Relaxed structures from a DFT study of CHNH2 adsorbed on Rh(111)

They can include metastable forms and reference structures, such as a clean host or a free molecule. Learned potentials proposed many of the starting structures, and made any amorphous part.

A slab (CH3NRh64), relaxed in rev-vdW-DF2 with the first 32 atoms held:
69
Lattice="10.7803 0 0 -5.3901 9.336 0 0 0 22.5" pbc="T T F"
Rh 0 1.556 6
Rh 2.695 1.556 6
Rh 5.39 1.556 6
Rh 8.085 1.556 6
Rh -1.347 3.89 6
Rh 1.347 3.89 6
Rh 4.043 3.89 6
Rh 6.738 3.89 6
Rh -2.695 6.224 6
Rh 0 6.224 6
Rh 2.695 6.224 6
Rh 5.39 6.224 6
Rh -4.043 8.558 6
Rh -1.348 8.558 6
Rh 1.348 8.558 6
Rh 4.043 8.558 6
Rh 1.347 0.778 8.2
Rh 4.043 0.778 8.2
Rh 6.738 0.778 8.2
Rh 9.433 0.778 8.2
Rh 0 3.112 8.2
Rh 2.695 3.112 8.2
Rh 5.39 3.112 8.2
Rh 8.085 3.112 8.2
Rh -1.347 5.446 8.2
Rh 1.347 5.446 8.2
Rh 4.043 5.446 8.2
Rh 6.738 5.446 8.2
Rh -2.695 7.78 8.2
Rh 0 7.78 8.2
Rh 2.695 7.78 8.2
Rh 5.39 7.78 8.2
Rh 2.693 0.004 10.367
Rh 5.391 0.007 10.371
Rh 8.076 0.008 10.368
Rh 10.771 0.004 10.365
Rh 1.342 2.333 10.375
Rh 4.046 2.337 10.367
Rh 6.732 2.326 10.365
Rh 9.419 2.336 10.367
Rh -0.011 4.664 10.361
Rh 2.696 4.663 10.361
Rh 5.396 4.659 10.383
Rh 8.07 4.659 10.386
Rh -1.355 7.004 10.365
Rh 1.342 7.007 10.362
Rh 4.038 7.003 10.369
Rh 6.731 7.003 10.364
Rh -0.024 1.558 12.537
Rh 2.703 1.555 12.536
Rh -1.333 3.901 12.523
Rh 1.338 3.89 12.531
Rh 4.008 3.904 12.525
Rh -2.694 6.243 12.531
Rh -0.007 6.221 12.529
Rh 2.682 6.223 12.529
Rh 5.374 6.247 12.53
Rh 1.341 8.524 12.519
Rh -4.051 8.567 12.53
Rh -1.361 8.56 12.536
Rh 4.035 8.558 12.537
Rh 5.385 1.546 12.645
Rh 8.076 1.544 12.646
Rh 6.728 3.937 12.595
C 6.728 1.807 14.141
N 6.724 3.208 14.575
H 6.723 1.074 14.966
H 5.88 3.479 15.094
H 7.566 3.486 15.093

A slab (CH3NRh64), relaxed in rev-vdW-DF2 with the first 32 atoms held:
69
Lattice="10.7803 0 0 -5.3901 9.336 0 0 0 22.5" pbc="T T F"
Rh 0 1.556 6
Rh 2.695 1.556 6
Rh 5.39 1.556 6
Rh 8.085 1.556 6
Rh -1.347 3.89 6
Rh 1.347 3.89 6
Rh 4.043 3.89 6
Rh 6.738 3.89 6
Rh -2.695 6.224 6
Rh 0 6.224 6
Rh 2.695 6.224 6
Rh 5.39 6.224 6
Rh -4.043 8.558 6
Rh -1.348 8.558 6
Rh 1.348 8.558 6
Rh 4.043 8.558 6
Rh 1.347 0.778 8.2
Rh 4.043 0.778 8.2
Rh 6.738 0.778 8.2
Rh 9.433 0.778 8.2
Rh 0 3.112 8.2
Rh 2.695 3.112 8.2
Rh 5.39 3.112 8.2
Rh 8.085 3.112 8.2
Rh -1.347 5.446 8.2
Rh 1.347 5.446 8.2
Rh 4.043 5.446 8.2
Rh 6.738 5.446 8.2
Rh -2.695 7.78 8.2
Rh 0 7.78 8.2
Rh 2.695 7.78 8.2
Rh 5.39 7.78 8.2
Rh 8.082 -0.001 10.363
Rh 10.775 -0.001 10.364
Rh 1.345 2.341 10.364
Rh 4.037 2.338 10.357
Rh 6.729 2.341 10.366
Rh 9.426 2.341 10.363
Rh -0.002 4.673 10.368
Rh 2.694 4.68 10.369
Rh 5.383 4.681 10.365
Rh 8.076 4.674 10.367
Rh -1.354 7.003 10.374
Rh 1.349 7.005 10.37
Rh 4.036 6.994 10.383
Rh 6.724 7.004 10.37
Rh -2.7 9.332 10.364
Rh -0.006 9.333 10.364
Rh -0.002 1.573 12.53
Rh 2.687 1.551 12.53
Rh 5.381 1.553 12.529
Rh 8.073 1.573 12.527
Rh 4.036 3.846 12.5
Rh -1.357 3.898 12.532
Rh 1.335 3.894 12.534
Rh 6.729 3.893 12.537
Rh -2.72 6.226 12.537
Rh 0.008 6.223 12.536
Rh -4.045 8.569 12.528
Rh -1.356 8.555 12.534
Rh 1.333 8.572 12.529
Rh 4.031 8.614 12.514
Rh 2.69 6.227 12.665
Rh 5.375 6.226 12.66
C 4.045 6.437 14.244
H 4.029 7.456 14.68
H 4.053 4.529 15.068
N 4.037 5.532 15.259
H 3.991 5.826 16.232

A slab (CH3NRh64), relaxed in rev-vdW-DF2 with the first 32 atoms held:
69
Lattice="10.7803 0 0 -5.3901 9.336 0 0 0 22.5" pbc="T T F"
Rh 0 1.556 6
Rh 2.695 1.556 6
Rh 5.39 1.556 6
Rh 8.085 1.556 6
Rh -1.347 3.89 6
Rh 1.347 3.89 6
Rh 4.043 3.89 6
Rh 6.738 3.89 6
Rh -2.695 6.224 6
Rh 0 6.224 6
Rh 2.695 6.224 6
Rh 5.39 6.224 6
Rh -4.043 8.558 6
Rh -1.348 8.558 6
Rh 1.348 8.558 6
Rh 4.043 8.558 6
Rh 1.347 0.778 8.2
Rh 4.043 0.778 8.2
Rh 6.738 0.778 8.2
Rh 9.433 0.778 8.2
Rh 0 3.112 8.2
Rh 2.695 3.112 8.2
Rh 5.39 3.112 8.2
Rh 8.085 3.112 8.2
Rh -1.347 5.446 8.2
Rh 1.347 5.446 8.2
Rh 4.043 5.446 8.2
Rh 6.738 5.446 8.2
Rh -2.695 7.78 8.2
Rh 0 7.78 8.2
Rh 2.695 7.78 8.2
Rh 5.39 7.78 8.2
Rh -0.002 0.006 10.363
Rh 2.687 0.01 10.37
Rh 5.384 0.004 10.366
Rh 8.079 0.003 10.365
Rh -1.348 2.339 10.364
Rh 1.343 2.35 10.379
Rh 4.031 2.341 10.364
Rh 6.731 2.338 10.366
Rh -2.695 4.671 10.364
Rh 0.004 4.667 10.38
Rh 2.678 4.664 10.383
Rh 5.379 4.671 10.368
Rh -1.348 7 10.369
Rh 1.343 6.999 10.365
Rh 4.035 7 10.367
Rh 6.733 7.005 10.365
Rh -0.016 1.549 12.521
Rh 2.695 1.551 12.535
Rh 5.385 1.56 12.532
Rh 8.077 1.56 12.534
Rh -1.373 3.894 12.526
Rh 4.051 3.893 12.53
Rh 6.73 3.895 12.533
Rh -2.706 6.23 12.533
Rh -0.013 6.24 12.536
Rh 2.691 6.243 12.525
Rh 5.384 6.231 12.532
Rh -4.051 8.56 12.533
Rh -1.355 8.563 12.532
Rh 1.34 8.567 12.531
Rh 4.037 8.563 12.535
Rh 1.34 3.893 12.73
C 1.32 3.905 14.645
H -0.311 2.764 15.092
H 2.101 4.461 15.187
N 0.468 3.312 15.467
H 0.557 3.383 16.48
